Relaxed point defects in MgTiO3 (R3c)

Each is one defect in a periodic cell, named by the atoms that it adds and removes. Nearby atoms may have rearranged, and its site needn't be the most stable one. Unless it was free, the lattice is the bulk crystal's, which may come from another functional.

One O vacancy (Mg16O47Ti16, charge +1, atomic moments summing to 0.6 μB), loosely relaxed in r2SCAN:
79
Lattice="-5.0692 -8.7801 0 -10.1384 0 0 -5.0692 -2.9267 -9.1589" pbc="T T T"
Mg -7.619 -7.315 -9.152
Mg -15.208 -11.698 -9.143
Mg -12.655 -7.322 -9.141
Ti -12.675 -10.258 -8.496
Ti -17.743 -10.244 -8.507
Ti -15.224 -5.906 -8.537
Ti -10.129 -5.834 -8.526
O -14.331 -10.431 -7.671
O -9.267 -10.427 -7.663
O -17.083 -8.716 -7.674
O -11.994 -8.739 -7.655
O -14.214 -7.202 -7.677
O -9.122 -7.167 -7.691
O -11.771 -6.07 -7.674
O -6.713 -6.035 -7.664
O -14.503 -4.326 -7.709
O -9.477 -4.321 -7.678
O -11.686 -2.804 -7.681
O -6.606 -2.8 -7.658
Mg -15.218 -8.784 -6.852
Mg -10.101 -8.73 -6.949
Mg -12.608 -4.427 -6.865
Mg -7.619 -4.384 -6.848
Ti -4.977 -3.098 -6.342
Ti -12.681 -7.34 -6.216
Ti -7.611 -7.318 -6.218
Ti -10.145 -2.915 -6.218
O -15.884 -10.18 -5.381
O -13.674 -8.668 -5.387
O -8.646 -8.682 -5.406
O -11.011 -7.588 -5.388
O -16.101 -7.504 -5.383
O -13.33 -5.804 -5.394
O -8.275 -5.795 -5.382
O -11.126 -4.271 -5.393
O -6.058 -4.251 -5.384
O -13.543 -3.12 -5.386
O -8.489 -3.108 -5.387
Mg -5.069 -5.854 -4.558
Mg -10.149 -5.842 -4.58
Mg -2.554 -1.469 -4.578
Mg -7.721 -1.467 -4.502
Ti -15.245 -8.766 -3.92
Ti -10.097 -8.704 -3.886
Ti -12.667 -4.39 -3.922
Ti -7.612 -4.392 -3.922
O -11.787 -8.985 -3.153
O -6.756 -8.957 -3.099
O -14.551 -7.255 -3.097
O -9.443 -7.21 -3.074
O -11.673 -5.738 -3.103
O -6.616 -5.719 -3.096
O -9.262 -4.565 -3.093
O -4.184 -4.583 -3.099
O -12.014 -2.86 -3.097
O -6.94 -2.841 -3.123
O -4.11 -1.35 -3.141
O -9.179 -1.322 -3.077
Mg -12.675 -7.324 -2.289
Mg -10.146 -2.917 -2.288
Mg -5.074 -2.928 -2.297
Mg -7.582 -7.297 -2.247
Ti -10.131 -5.847 -1.627
Ti -5.061 -5.844 -1.64
Ti -7.604 -1.472 -1.626
Ti -2.535 -1.462 -1.641
O -13.331 -8.713 -0.817
O -8.27 -8.715 -0.804
O -11.124 -7.188 -0.814
O -6.061 -7.182 -0.806
O -13.552 -6.043 -0.804
O -8.486 -6.033 -0.791
O -10.808 -4.307 -0.789
O -5.73 -4.323 -0.812
O -8.585 -2.813 -0.814
O -3.528 -2.798 -0.822
O -11.025 -1.646 -0.81
O -5.947 -1.644 -0.811
Mg -15.211 -8.769 -0.044

One Mg vacancy (Mg15O48Ti16, charge -1, atomic moments summing to 0.8 μB), loosely relaxed in r2SCAN:
79
Lattice="-5.0692 -8.7801 0 -10.1384 0 0 -5.0692 -2.9267 -9.1589" pbc="T T T"
Mg -15.205 -11.685 -9.14
Mg -17.73 -7.328 -9.146
Mg -12.69 -7.333 -9.144
Ti -17.834 -10.284 -8.52
Ti -12.576 -10.306 -8.515
Ti -10.143 -5.858 -8.525
Ti -15.198 -5.751 -8.506
O -14.315 -10.439 -7.693
O -17.087 -8.728 -7.695
O -12.013 -8.719 -7.673
O -14.219 -7.183 -7.692
O -9.153 -7.195 -7.683
O -11.792 -6.037 -7.683
O -6.722 -6.041 -7.673
O -9.473 -4.335 -7.686
O -11.689 -2.798 -7.678
O -9.237 -10.387 -7.559
O -14.518 -4.376 -7.552
O -6.669 -2.802 -7.551
Mg -15.205 -8.785 -6.906
Mg -10.166 -8.752 -6.837
Mg -12.643 -4.387 -6.834
Mg -7.62 -4.418 -6.837
Ti -5.08 -2.935 -6.281
Ti -12.697 -7.323 -6.238
Ti -7.591 -7.331 -6.238
Ti -10.131 -2.906 -6.242
O -15.875 -10.176 -5.388
O -10.8 -10.18 -5.37
O -13.67 -8.663 -5.391
O -8.592 -8.655 -5.383
O -16.083 -7.508 -5.392
O -11.029 -7.499 -5.399
O -13.335 -5.801 -5.378
O -8.274 -5.805 -5.4
O -11.118 -4.259 -5.404
O -6.067 -4.271 -5.373
O -13.557 -3.119 -5.379
O -8.493 -3.119 -5.379
Mg -10.144 -5.853 -4.587
Mg -5.069 -5.849 -4.569
Mg -7.602 -1.469 -4.577
Mg -2.542 -1.47 -4.573
Ti -15.208 -8.78 -3.927
Ti -10.152 -8.807 -3.945
Ti -12.688 -4.379 -3.941
Ti -7.585 -4.387 -3.941
O -11.803 -8.961 -3.113
O -6.726 -8.967 -3.091
O -14.545 -7.255 -3.096
O -9.47 -7.262 -3.12
O -11.686 -5.728 -3.123
O -6.617 -5.738 -3.117
O -9.26 -4.572 -3.122
O -4.188 -4.574 -3.101
O -12 -2.859 -3.114
O -6.936 -2.867 -3.102
O -9.145 -1.337 -3.095
O -4.088 -1.347 -3.104
Mg -12.671 -7.292 -2.289
Mg -7.614 -7.312 -2.275
Mg -10.126 -2.935 -2.294
Mg -5.071 -2.934 -2.278
Ti -10.125 -5.845 -1.672
Ti -5.095 -5.88 -1.622
Ti -2.526 -1.471 -1.64
Ti -7.602 -1.448 -1.638
O -13.194 -8.685 -0.81
O -8.26 -8.724 -0.802
O -11.106 -7.177 -0.82
O -6.145 -7.093 -0.806
O -13.558 -6.049 -0.801
O -8.508 -6.019 -0.835
O -10.808 -4.344 -0.818
O -5.744 -4.313 -0.813
O -8.594 -2.787 -0.798
O -3.527 -2.817 -0.818
O -11.062 -1.794 -0.815
O -5.933 -1.643 -0.819

One Ti vacancy (Mg16O48Ti15, charge -4), loosely relaxed in r2SCAN:
79
Lattice="-5.0692 -8.7801 0 -10.1384 0 0 -5.0692 -2.9267 -9.1589" pbc="T T T"
Mg -15.214 -11.694 -9.152
Mg -17.729 -7.319 -9.153
Mg -12.683 -7.331 -9.152
Mg -5.069 -2.928 -8.924
Ti -17.728 -10.232 -8.529
Ti -12.691 -10.239 -8.53
Ti -15.205 -5.874 -8.53
Ti -10.139 -5.855 -8.478
O -9.19 -10.324 -7.799
O -14.485 -4.442 -7.8
O -6.742 -2.798 -7.798
O -14.365 -10.414 -7.699
O -17.044 -8.695 -7.699
O -11.994 -8.694 -7.692
O -14.215 -7.235 -7.7
O -9.177 -7.231 -7.685
O -11.81 -5.998 -7.685
O -6.753 -6.041 -7.692
O -9.427 -4.335 -7.684
O -11.671 -2.83 -7.693
Mg -15.208 -8.781 -6.854
Mg -10.154 -8.928 -6.812
Mg -12.794 -4.305 -6.814
Mg -7.468 -4.33 -6.811
Ti -12.651 -7.305 -6.229
Ti -7.628 -7.306 -6.229
Ti -10.137 -2.956 -6.23
O -15.874 -10.182 -5.389
O -13.662 -8.66 -5.392
O -8.563 -8.666 -5.399
O -16.085 -7.505 -5.392
O -11.024 -7.42 -5.411
O -13.361 -5.814 -5.397
O -8.339 -5.839 -5.408
O -11.054 -4.305 -5.412
O -8.491 -3.085 -5.4
O -10.867 -9.961 -5.266
O -6.216 -4.432 -5.266
O -13.332 -3.172 -5.267
Mg -5.063 -5.838 -4.571
Mg -7.592 -1.48 -4.572
Mg -2.554 -1.468 -4.572
Mg -10.14 -5.853 -4.524
Ti -10.208 -8.877 -3.981
Ti -7.486 -4.403 -3.981
Ti -12.724 -4.286 -3.979
Ti -15.208 -8.782 -3.944
O -6.725 -8.951 -3.113
O -14.528 -7.263 -3.112
O -9.471 -7.243 -3.119
O -11.674 -5.741 -3.12
O -9.271 -4.581 -3.12
O -4.215 -4.582 -3.073
O -6.928 -2.842 -3.075
O -9.163 -1.351 -3.113
O -4.065 -1.36 -3.076
O -11.834 -8.951 -3.028
O -6.609 -5.776 -3.027
O -11.973 -2.838 -3.027
Mg -12.661 -7.279 -2.283
Mg -7.644 -7.327 -2.283
Mg -10.112 -2.959 -2.283
Mg -5.069 -2.928 -2.279
Ti -10.139 -5.855 -1.741
Ti -5.083 -5.863 -1.638
Ti -2.52 -1.474 -1.639
Ti -7.605 -1.449 -1.637
O -8.31 -8.712 -0.859
O -13.526 -6.011 -0.86
O -8.578 -2.844 -0.861
O -13.363 -8.728 -0.805
O -11.124 -7.2 -0.84
O -6.039 -7.21 -0.805
O -8.482 -6.035 -0.841
O -10.811 -4.33 -0.839
O -5.74 -4.325 -0.796
O -3.525 -2.81 -0.798
O -11.013 -1.626 -0.808
O -5.943 -1.65 -0.799

One Ti vacancy (Mg16O48Ti15, charge -3, atomic moments summing to 0.8 μB), loosely relaxed in r2SCAN:
79
Lattice="-5.0692 -8.7801 0 -10.1384 0 0 -5.0692 -2.9267 -9.1589" pbc="T T T"
Mg -12.686 -7.329 -9.151
Mg -10.146 -2.926 -9.146
Mg -5.077 -2.923 -8.922
Ti -17.732 -10.231 -8.516
Ti -12.696 -10.229 -8.538
Ti -15.199 -5.872 -8.527
Ti -10.148 -5.862 -8.485
O -9.191 -10.319 -7.79
O -14.488 -4.436 -7.794
O -6.739 -2.783 -7.795
O -14.361 -10.42 -7.694
O -17.04 -8.685 -7.686
O -11.997 -8.692 -7.692
O -14.212 -7.229 -7.696
O -9.167 -7.212 -7.668
O -11.811 -5.999 -7.686
O -6.751 -6.032 -7.701
O -9.451 -4.332 -7.688
O -11.675 -2.823 -7.677
Mg -15.189 -8.785 -6.855
Mg -7.538 -4.319 -6.894
Mg -10.157 -8.917 -6.806
Mg -12.791 -4.313 -6.815
Ti -7.584 -7.325 -6.251
Ti -12.648 -7.307 -6.234
Ti -10.14 -2.95 -6.229
O -15.873 -10.184 -5.384
O -13.658 -8.658 -5.387
O -8.547 -8.64 -5.401
O -16.07 -7.507 -5.389
O -11.009 -7.425 -5.421
O -13.346 -5.817 -5.389
O -8.226 -5.774 -5.388
O -6.212 -4.528 -5.379
O -11.043 -4.303 -5.399
O -8.473 -3.101 -5.4
O -10.852 -9.975 -5.259
O -13.345 -3.179 -5.267
Mg -7.589 -1.474 -4.588
Mg -2.562 -1.468 -4.57
Mg -15.16 -5.891 -4.535
Mg -10.135 -5.866 -4.535
Ti -10.208 -8.875 -3.974
Ti -12.72 -4.286 -3.979
Ti -15.207 -8.801 -3.94
Ti -7.606 -4.393 -3.893
O -6.72 -8.954 -3.11
O -14.537 -7.275 -3.095
O -9.466 -7.226 -3.13
O -11.661 -5.739 -3.112
O -6.632 -5.75 -3.058
O -4.23 -4.588 -3.092
O -9.274 -4.548 -3.119
O -6.903 -2.881 -3.123
O -9.151 -1.365 -3.113
O -4.066 -1.354 -3.076
O -11.839 -8.959 -3.025
O -11.98 -2.839 -3.027
Mg -12.667 -7.28 -2.287
Mg -7.645 -7.328 -2.285
Mg -10.138 -2.935 -2.256
Mg -5.056 -2.928 -2.272
Ti -10.173 -5.884 -1.711
Ti -5.074 -5.86 -1.631
Ti -2.525 -1.466 -1.638
Ti -7.614 -1.426 -1.63
O -8.311 -8.708 -0.854
O -13.527 -6.009 -0.853
O -8.491 -6.025 -0.855
O -8.575 -2.841 -0.872
O -13.365 -8.724 -0.791
O -11.127 -7.212 -0.829
O -6.045 -7.199 -0.814
O -10.81 -4.34 -0.839
O -5.741 -4.325 -0.798
O -3.529 -2.804 -0.798
O -5.953 -1.653 -0.809
O -11.017 -1.623 -0.803
Mg -12.661 -4.381 0.001

One interstitial Mg atom (Mg17O48Ti16, charge +2), loosely relaxed in r2SCAN:
81
Lattice="-5.0692 -8.7801 0 -10.1384 0 0 -5.0692 -2.9267 -9.1589" pbc="T T T"
Mg -12.681 -7.317 -9.117
Mg -7.634 -7.335 -9.116
Mg -10.14 -2.956 -9.117
Ti -17.697 -10.254 -8.54
Ti -12.72 -10.217 -8.538
Ti -15.242 -5.918 -8.535
Ti -10.152 -5.868 -8.351
O -9.309 -10.416 -7.776
O -14.512 -4.326 -7.774
O -6.636 -2.869 -7.775
O -14.335 -10.452 -7.666
O -12.036 -8.752 -7.652
O -17.098 -8.738 -7.666
O -14.229 -7.201 -7.665
O -6.714 -6.062 -7.651
O -11.704 -2.797 -7.651
O -9.152 -7.217 -7.598
O -11.817 -6.06 -7.595
O -9.483 -4.332 -7.595
Mg -15.221 -8.797 -6.846
Mg -10.165 -8.802 -6.829
Mg -12.69 -4.389 -6.825
Mg -7.601 -4.414 -6.824
Ti -5.085 -2.934 -6.645
Ti -7.616 -7.353 -6.187
Ti -12.704 -7.325 -6.187
Ti -10.135 -2.935 -6.187
O -10.802 -10.273 -5.426
O -15.869 -10.193 -5.37
O -13.69 -8.661 -5.373
O -8.61 -8.685 -5.354
O -16.105 -7.541 -5.372
O -11.034 -7.546 -5.351
O -13.36 -5.801 -5.35
O -11.16 -4.269 -5.35
O -6.019 -4.234 -5.42
O -13.638 -3.109 -5.424
O -8.486 -3.127 -5.351
O -8.262 -5.801 -5.349
Mg -12.696 -10.232 -4.593
Mg -10.152 -5.871 -4.565
Mg -5.104 -5.892 -4.594
Mg -12.66 -1.489 -4.594
Mg -5.082 -2.948 -4.196
Ti -15.223 -8.798 -3.919
Ti -10.161 -8.752 -3.924
Ti -12.644 -4.42 -3.923
Ti -7.649 -4.438 -3.925
O -11.796 -8.991 -3.099
O -6.751 -9.003 -3.095
O -9.488 -7.27 -3.076
O -14.567 -7.25 -3.095
O -11.693 -5.746 -3.077
O -6.627 -5.734 -3.098
O -9.272 -4.598 -3.073
O -4.263 -4.453 -3.117
O -12.03 -2.887 -3.099
O -6.8 -2.899 -3.118
O -4.187 -1.48 -3.12
O -9.138 -1.357 -3.095
Mg -12.694 -7.337 -2.295
Mg -7.609 -7.337 -2.293
Mg -10.149 -2.934 -2.293
Mg -5.081 -2.942 -1.877
Ti -10.151 -5.868 -1.618
Ti -5.086 -5.866 -1.632
Ti -7.61 -1.48 -1.634
Ti -2.549 -1.487 -1.634
O -13.33 -8.725 -0.838
O -8.304 -8.74 -0.84
O -11.14 -7.212 -0.788
O -6.089 -7.196 -0.838
O -8.494 -6.057 -0.788
O -13.558 -6.035 -0.842
O -10.818 -4.344 -0.785
O -8.589 -2.835 -0.84
O -11.033 -1.691 -0.839
O -5.729 -4.376 -0.692
O -3.516 -2.787 -0.695
O -5.998 -1.666 -0.693
Mg -15.221 -8.798 -0.212

One interstitial Mg atom (Mg17O48Ti16, charge +1, atomic moments summing to 0.9 μB), loosely relaxed in r2SCAN:
81
Lattice="-5.0692 -8.7801 0 -10.1384 0 0 -5.0692 -2.9267 -9.1589" pbc="T T T"
Mg -12.685 -7.326 -9.115
Mg -7.622 -7.334 -9.118
Mg -10.148 -2.946 -9.117
Ti -17.719 -10.253 -8.535
Ti -12.711 -10.226 -8.537
Ti -15.235 -5.908 -8.531
Ti -10.152 -5.869 -8.355
O -9.294 -10.392 -7.77
O -14.497 -4.347 -7.778
O -6.666 -2.868 -7.77
O -14.354 -10.456 -7.662
O -17.089 -8.718 -7.667
O -12.029 -8.747 -7.651
O -14.224 -7.216 -7.669
O -6.718 -6.057 -7.651
O -11.705 -2.804 -7.653
O -9.157 -7.219 -7.603
O -11.819 -6.055 -7.601
O -9.48 -4.336 -7.6
Mg -15.221 -8.798 -6.854
Mg -10.165 -8.805 -6.821
Mg -12.69 -4.386 -6.821
Mg -7.6 -4.414 -6.819
Ti -5.09 -2.94 -6.641
Ti -7.608 -7.357 -6.199
Ti -12.706 -7.328 -6.197
Ti -10.135 -2.925 -6.202
O -15.871 -10.189 -5.368
O -10.806 -10.231 -5.39
O -13.691 -8.665 -5.371
O -8.601 -8.682 -5.356
O -16.099 -7.54 -5.369
O -11.035 -7.529 -5.358
O -13.363 -5.808 -5.355
O -8.273 -5.81 -5.356
O -11.148 -4.273 -5.356
O -6.053 -4.265 -5.383
O -13.599 -3.128 -5.389
O -8.492 -3.124 -5.353
Mg -12.695 -10.234 -4.59
Mg -10.151 -5.87 -4.557
Mg -5.102 -5.892 -4.588
Mg -12.662 -1.488 -4.591
Mg -5.081 -2.948 -4.225
Ti -15.221 -8.798 -3.921
Ti -10.176 -8.765 -3.941
Ti -12.644 -4.402 -3.941
Ti -7.631 -4.443 -3.943
O -11.806 -8.984 -3.097
O -6.751 -8.999 -3.096
O -14.562 -7.253 -3.095
O -9.489 -7.273 -3.08
O -11.702 -5.745 -3.085
O -6.627 -5.747 -3.091
O -9.267 -4.599 -3.081
O -4.269 -4.454 -3.11
O -12.021 -2.88 -3.093
O -6.794 -2.891 -3.115
O -4.18 -1.488 -3.115
O -9.142 -1.363 -3.097
Mg -12.688 -7.331 -2.287
Mg -7.618 -7.339 -2.288
Mg -10.148 -2.944 -2.285
Mg -5.08 -2.943 -1.885
Ti -10.149 -5.871 -1.63
Ti -5.087 -5.865 -1.637
Ti -7.611 -1.481 -1.636
Ti -2.549 -1.487 -1.637
O -13.335 -8.726 -0.842
O -8.31 -8.74 -0.843
O -11.139 -7.212 -0.797
O -6.084 -7.202 -0.838
O -8.497 -6.056 -0.785
O -13.559 -6.03 -0.843
O -10.82 -4.335 -0.798
O -8.585 -2.841 -0.842
O -11.031 -1.682 -0.84
O -5.734 -4.374 -0.695
O -3.517 -2.791 -0.696
O -5.994 -1.664 -0.697
Mg -15.218 -8.797 -0.168

One interstitial Ti atom (Mg16O48Ti17, charge +4), loosely relaxed in r2SCAN:
81
Lattice="-5.0692 -8.7801 0 -10.1384 0 0 -5.0692 -2.9267 -9.1589" pbc="T T T"
Mg -10.131 -11.677 -9.082
Mg -17.723 -7.346 -9.085
Mg -12.676 -7.321 -9.12
Mg -10.175 -2.935 -9.083
Ti -17.748 -10.249 -8.917
Ti -12.707 -10.229 -8.435
Ti -10.138 -5.893 -8.437
Ti -15.176 -5.836 -8.438
O -9.197 -10.413 -7.686
O -17.094 -8.782 -7.683
O -11.731 -2.761 -7.683
O -14.35 -10.432 -7.589
O -12.048 -8.708 -7.615
O -14.194 -7.168 -7.613
O -9.144 -7.214 -7.587
O -11.787 -6.079 -7.614
O -6.718 -6.063 -7.597
O -14.533 -4.314 -7.588
O -9.498 -4.328 -7.596
O -6.602 -2.785 -7.597
Mg -10.181 -8.805 -6.899
Mg -15.209 -8.741 -6.897
Mg -12.639 -4.413 -6.892
Mg -7.604 -4.389 -6.809
Mg -17.744 -10.247 -6.512
Ti -12.673 -7.314 -6.208
Ti -7.566 -7.252 -6.207
Ti -10.1 -2.995 -6.202
Ti -5.14 -2.933 -6.199
O -10.788 -10.173 -5.365
O -13.695 -8.675 -5.35
O -16.087 -7.525 -5.364
O -10.995 -7.525 -5.353
O -11.143 -4.261 -5.368
O -16.098 -10.212 -5.32
O -8.453 -8.841 -5.319
O -13.336 -5.762 -5.349
O -8.248 -5.802 -5.321
O -6.063 -4.246 -5.323
O -8.5 -3.132 -5.324
O -13.469 -2.912 -5.327
Mg -5.094 -5.856 -4.551
Mg -10.13 -5.836 -4.552
Mg -7.589 -1.488 -4.554
Ti -2.534 -1.449 -4.077
Ti -15.112 -8.765 -3.945
Ti -10.2 -8.72 -3.943
Ti -12.703 -4.465 -3.938
Ti -7.607 -4.394 -3.862
O -11.79 -8.991 -3.096
O -14.563 -7.252 -3.095
O -9.461 -7.27 -3.099
O -11.669 -5.711 -3.098
O -4.188 -4.559 -3.098
O -9.169 -1.354 -3.1
O -6.731 -8.985 -2.989
O -6.609 -5.734 -3.039
O -9.263 -4.584 -3.036
O -12.021 -2.851 -2.995
O -6.943 -2.861 -3.035
O -4.066 -1.339 -2.995
Mg -12.671 -7.315 -2.451
Mg -7.629 -7.31 -2.209
Mg -5.067 -2.952 -2.209
Mg -10.125 -2.915 -2.209
Ti -5.134 -5.857 -1.624
Ti -10.11 -5.802 -1.624
Ti -7.574 -1.52 -1.623
Ti -2.537 -1.467 -1.346
O -13.379 -8.704 -0.873
O -11.125 -7.237 -0.875
O -13.52 -6.019 -0.876
O -6.069 -7.18 -0.751
O -8.501 -6.053 -0.75
O -5.959 -1.669 -0.752
O -8.296 -8.705 -0.688
O -10.788 -4.329 -0.749
O -5.721 -4.34 -0.746
O -8.596 -2.789 -0.748
O -3.529 -2.835 -0.69
O -10.998 -1.641 -0.687

One interstitial Ti atom (Mg16O48Ti17, charge +3, atomic moments summing to 0.9 μB), loosely relaxed in r2SCAN:
81
Lattice="-5.0692 -8.7801 0 -10.1384 0 0 -5.0692 -2.9267 -9.1589" pbc="T T T"
Mg -12.676 -7.319 -9.114
Mg -7.589 -7.331 -9.087
Mg -10.161 -2.938 -9.086
Mg -5.07 -2.909 -9.087
Ti -17.748 -10.244 -8.894
Ti -12.708 -10.242 -8.448
Ti -10.128 -5.886 -8.449
Ti -15.19 -5.829 -8.449
O -9.193 -10.414 -7.671
O -17.096 -8.784 -7.67
O -11.732 -2.758 -7.67
O -14.349 -10.429 -7.594
O -12.045 -8.716 -7.624
O -14.197 -7.167 -7.625
O -9.143 -7.215 -7.594
O -11.782 -6.076 -7.623
O -6.72 -6.062 -7.603
O -14.532 -4.314 -7.593
O -9.496 -4.325 -7.601
O -6.6 -2.789 -7.602
Mg -10.184 -8.798 -6.889
Mg -15.202 -8.738 -6.887
Mg -12.64 -4.42 -6.886
Mg -7.606 -4.392 -6.817
Mg -17.742 -10.247 -6.468
Ti -12.675 -7.318 -6.21
Ti -7.578 -7.263 -6.196
Ti -10.105 -2.981 -6.194
Ti -5.133 -2.936 -6.194
O -10.795 -10.177 -5.368
O -13.69 -8.667 -5.357
O -16.086 -7.517 -5.372
O -10.998 -7.526 -5.358
O -13.333 -5.765 -5.357
O -11.138 -4.264 -5.37
O -16.06 -10.209 -5.324
O -8.477 -8.808 -5.323
O -8.256 -5.795 -5.324
O -6.064 -4.257 -5.327
O -8.491 -3.128 -5.329
O -13.483 -2.941 -5.325
Mg -5.085 -5.858 -4.552
Mg -10.135 -5.843 -4.551
Mg -7.597 -1.478 -4.553
Ti -2.536 -1.462 -4.041
Ti -15.138 -8.765 -3.93
Ti -10.191 -8.732 -3.931
Ti -12.695 -4.459 -3.929
Ti -7.608 -4.392 -3.872
O -11.802 -8.986 -3.097
O -9.461 -7.263 -3.093
O -14.553 -7.242 -3.097
O -11.668 -5.728 -3.098
O -4.194 -4.562 -3.093
O -9.163 -1.355 -3.095
O -6.69 -8.929 -2.981
O -6.61 -5.731 -3.041
O -9.262 -4.584 -3.039
O -11.994 -2.914 -2.982
O -6.944 -2.863 -3.039
O -4.131 -1.33 -2.98
Mg -12.673 -7.318 -2.444
Mg -7.627 -7.305 -2.204
Mg -5.073 -2.953 -2.203
Mg -10.119 -2.919 -2.203
Ti -5.129 -5.856 -1.631
Ti -10.112 -5.809 -1.628
Ti -7.579 -1.515 -1.629
Ti -2.539 -1.466 -1.439
O -13.379 -8.701 -0.863
O -11.125 -7.239 -0.863
O -13.518 -6.017 -0.865
O -8.499 -6.046 -0.755
O -5.727 -4.342 -0.752
O -8.59 -2.792 -0.755
O -8.285 -8.697 -0.697
O -6.058 -7.176 -0.749
O -10.789 -4.342 -0.746
O -3.54 -2.829 -0.698
O -10.992 -1.654 -0.702
O -5.968 -1.663 -0.748

O in place of one Mg atom (Mg15O49Ti16, charge +2), loosely relaxed in r2SCAN:
80
Lattice="-5.0692 -8.7801 0 -10.1384 0 0 -5.0692 -2.9267 -9.1589" pbc="T T T"
Mg -17.715 -7.324 -9.135
O -5.678 -3.228 -9.068
Mg -10.189 -2.926 -9.14
Ti -12.788 -10.061 -8.671
Ti -17.827 -10.293 -8.487
Ti -10.117 -5.856 -8.513
Ti -15.107 -5.915 -8.433
O -6.571 -2.965 -7.978
O -14.295 -10.431 -7.698
O -17.084 -8.729 -7.673
O -12.001 -8.737 -7.687
O -14.189 -7.268 -7.667
O -9.13 -7.19 -7.681
O -11.775 -6.066 -7.674
O -6.674 -6.045 -7.693
O -9.463 -4.331 -7.685
O -11.662 -2.798 -7.653
O -9.231 -10.438 -7.548
O -14.477 -4.435 -7.495
Mg -10.133 -8.78 -6.877
Mg -15.232 -8.819 -6.839
Mg -7.617 -4.484 -6.846
Mg -12.577 -4.41 -6.834
Ti -7.591 -7.364 -6.233
Ti -12.67 -7.329 -6.204
Ti -10.114 -2.931 -6.228
Ti -4.942 -2.92 -6.201
O -8.43 -3.116 -5.453
O -15.826 -10.191 -5.37
O -10.813 -10.204 -5.418
O -13.646 -8.655 -5.365
O -8.588 -8.664 -5.364
O -16.072 -7.522 -5.382
O -10.995 -7.513 -5.388
O -13.298 -5.802 -5.364
O -8.245 -5.816 -5.403
O -11.1 -4.253 -5.356
O -6.046 -4.238 -5.433
O -13.493 -3.108 -5.315
Mg -17.685 -10.216 -4.607
Mg -15.196 -5.845 -4.601
Mg -10.102 -5.843 -4.594
Mg -7.595 -1.484 -4.573
Ti -10.187 -8.723 -3.989
Ti -7.572 -4.386 -3.966
Ti -15.182 -8.768 -3.915
Ti -12.648 -4.351 -3.897
O -11.786 -8.96 -3.111
O -6.727 -8.982 -3.085
O -9.486 -7.251 -3.108
O -14.526 -7.244 -3.084
O -11.667 -5.716 -3.077
O -6.576 -5.712 -3.14
O -9.232 -4.592 -3.126
O -4.169 -4.571 -3.086
O -6.969 -2.868 -3.1
O -4.123 -1.374 -3.116
O -9.144 -1.326 -3.073
O -11.972 -2.835 -3.025
Mg -7.6 -7.289 -2.396
Mg -12.656 -7.311 -2.267
Mg -10.059 -2.954 -2.344
Mg -5.146 -2.966 -2.286
Ti -2.789 -1.418 -1.798
Ti -5.015 -5.851 -1.675
Ti -10.205 -5.809 -1.681
Ti -7.609 -1.401 -1.624
O -8.34 -8.678 -0.874
O -6.184 -7.116 -0.869
O -13.179 -8.675 -0.795
O -11.073 -7.128 -0.8
O -13.55 -6.046 -0.796
O -8.467 -5.968 -0.816
O -5.713 -4.345 -0.819
O -10.792 -4.231 -0.831
O -3.51 -2.794 -0.814
O -8.664 -2.734 -0.762
O -5.944 -1.681 -0.813
O -11.131 -1.388 -0.577
Mg -7.557 -4.306 -0.019

O in place of one Mg atom (Mg15O49Ti16, charge -2), loosely relaxed in r2SCAN:
80
Lattice="-5.0692 -8.7801 0 -10.1384 0 0 -5.0692 -2.9267 -9.1589" pbc="T T T"
Ti -12.61 -10.231 -8.591
Ti -10.137 -5.862 -8.558
Ti -17.797 -10.278 -8.533
Ti -15.175 -5.735 -8.529
O -6.045 -2.638 -8.099
O -14.403 -10.402 -7.731
O -17.05 -8.688 -7.705
O -11.983 -8.713 -7.709
O -14.191 -7.182 -7.708
O -9.139 -7.187 -7.7
O -11.778 -6.043 -7.7
O -6.705 -6.031 -7.694
O -9.491 -4.347 -7.695
O -11.676 -2.824 -7.701
O -9.065 -10.321 -7.468
O -14.468 -4.417 -7.541
O -7.192 -2.739 -7.189
Mg -15.191 -8.759 -6.926
Mg -10.133 -8.75 -6.85
Mg -7.709 -4.568 -6.795
Mg -12.614 -4.393 -6.845
Ti -7.56 -7.38 -6.258
Ti -12.687 -7.321 -6.26
Ti -10.142 -2.872 -6.276
Ti -5.038 -2.926 -6.314
O -15.886 -10.159 -5.4
O -10.772 -10.173 -5.4
O -13.648 -8.68 -5.42
O -8.565 -8.646 -5.375
O -16.051 -7.501 -5.407
O -11.012 -7.498 -5.422
O -8.273 -5.851 -5.393
O -13.317 -5.815 -5.386
O -11.127 -4.261 -5.415
O -6.068 -4.271 -5.41
O -13.553 -3.126 -5.386
O -8.573 -3.145 -5.321
Mg -15.196 -5.832 -4.599
Mg -10.133 -5.85 -4.587
Mg -7.584 -1.487 -4.605
Mg -2.541 -1.474 -4.582
Ti -10.136 -8.794 -3.952
Ti -12.66 -4.381 -3.956
Ti -7.578 -4.377 -3.95
Ti -15.192 -8.779 -3.938
O -6.596 -5.731 -3.159
O -11.797 -8.961 -3.136
O -6.712 -8.962 -3.114
O -9.459 -7.264 -3.129
O -14.516 -7.248 -3.128
O -11.677 -5.734 -3.135
O -9.24 -4.593 -3.111
O -4.177 -4.557 -3.131
O -11.985 -2.859 -3.132
O -6.916 -2.863 -3.13
O -9.139 -1.342 -3.115
O -4.074 -1.337 -3.119
Mg -12.653 -7.302 -2.284
Mg -7.602 -7.304 -2.324
Mg -10.115 -2.951 -2.291
Mg -5.056 -2.912 -2.293
Ti -10.133 -5.855 -1.654
Ti -5.066 -5.855 -1.664
Ti -2.472 -1.469 -1.634
Ti -7.613 -1.409 -1.636
O -11.089 -7.196 -0.858
O -6.15 -7.029 -0.912
O -13.218 -8.693 -0.818
O -8.237 -8.718 -0.8
O -13.536 -6.038 -0.815
O -8.487 -6.036 -0.807
O -10.794 -4.359 -0.839
O -5.736 -4.292 -0.842
O -8.583 -2.795 -0.822
O -3.51 -2.813 -0.835
O -11.042 -1.782 -0.833
O -5.924 -1.637 -0.841
Mg -10.13 -8.763 0
Mg -12.636 -4.389 -0.001
Mg -7.607 -4.381 -0.01
